Relaxed point defects in Ba2YOsO6 (Fm-3m)

Each is one defect in a periodic cell, named by the atoms that it adds and removes. Nearby atoms may have rearranged, and its site needn't be the most stable one. Unless it was free, the lattice is the bulk crystal's, which may come from another functional.

One O vacancy (Ba16O47Os8Y8, net moment 0.6 μB), relaxed in r2SCAN:
79
Lattice="8.374 0 8.3659 0 8.374 8.3659 -8.374 0 8.3659" pbc="T T T"
O 0.119 0 1.952
Os -4.187 0 4.185
O -2.214 0 4.206
Y 0.013 0 4.187
O 2.226 0 4.224
Os 4.187 0 4.181
O 0.003 2.219 4.181
O 4.221 0 6.142
O 0.003 4.184 6.145
O -4.262 0 6.166
Ba -2.074 2.108 6.267
Ba 2.103 2.086 6.289
O 0.005 0 6.405
Os -8.319 0 8.366
Y -4.092 0 8.366
O -1.98 0 8.366
Os 0.019 0 8.366
O 1.984 0 8.366
Y 4.202 0 8.366
O 6.415 0 8.366
O 0.004 1.97 8.366
O -4.272 2.193 8.366
O 4.221 2.22 8.366
O 2.22 4.147 8.366
O -2.213 4.159 8.366
Y 0.01 4.182 8.366
Os 4.184 4.188 8.366
O 0.092 6.407 8.366
O 0.005 0 10.327
O -4.181 4.185 10.33
O 4.193 4.189 10.33
Ba 2.103 2.086 10.442
Ba -2.074 2.108 10.465
Ba 6.285 2.097 10.45
Ba -6.271 2.163 10.518
Ba 2.103 6.211 10.518
Ba -2.089 6.277 10.45
O -4.262 0 10.566
O 4.221 0 10.59
O 0.003 4.184 10.587
O -2.214 0 12.525
Y 0.013 0 12.544
O 2.226 0 12.508
O -4.179 1.969 12.546
Os -8.371 4.187 12.549
O -6.396 4.187 12.549
Y -4.17 4.187 12.549
O -1.961 4.187 12.549
Os 0.003 4.187 12.549
O 1.978 4.187 12.549
Y 4.204 4.187 12.549
O 6.413 4.187 12.549
O 0.003 6.155 12.547
O 4.195 6.405 12.546
O 4.195 1.969 12.551
O 0.003 2.219 12.551
O -4.179 6.405 12.551
O 0.003 4.19 14.511
Ba -2.089 2.097 14.647
Ba 2.103 2.163 14.58
Ba -6.271 6.211 14.58
Ba -2.074 6.266 14.633
Ba 6.285 6.277 14.647
Ba 2.103 6.288 14.655
O 0.119 0 14.78
O -4.181 4.189 14.767
O 4.193 4.185 14.767
O 0.092 1.967 16.732
O -2.213 4.215 16.732
Y 0.01 4.192 16.732
O 2.22 4.227 16.732
Os 4.184 4.186 16.732
O -4.272 6.181 16.732
O 4.221 6.154 16.732
O 0.004 6.404 16.732
Ba -2.074 6.266 18.831
Ba 2.103 6.288 18.808
O 0.003 4.19 18.953
O 0.003 6.155 20.917
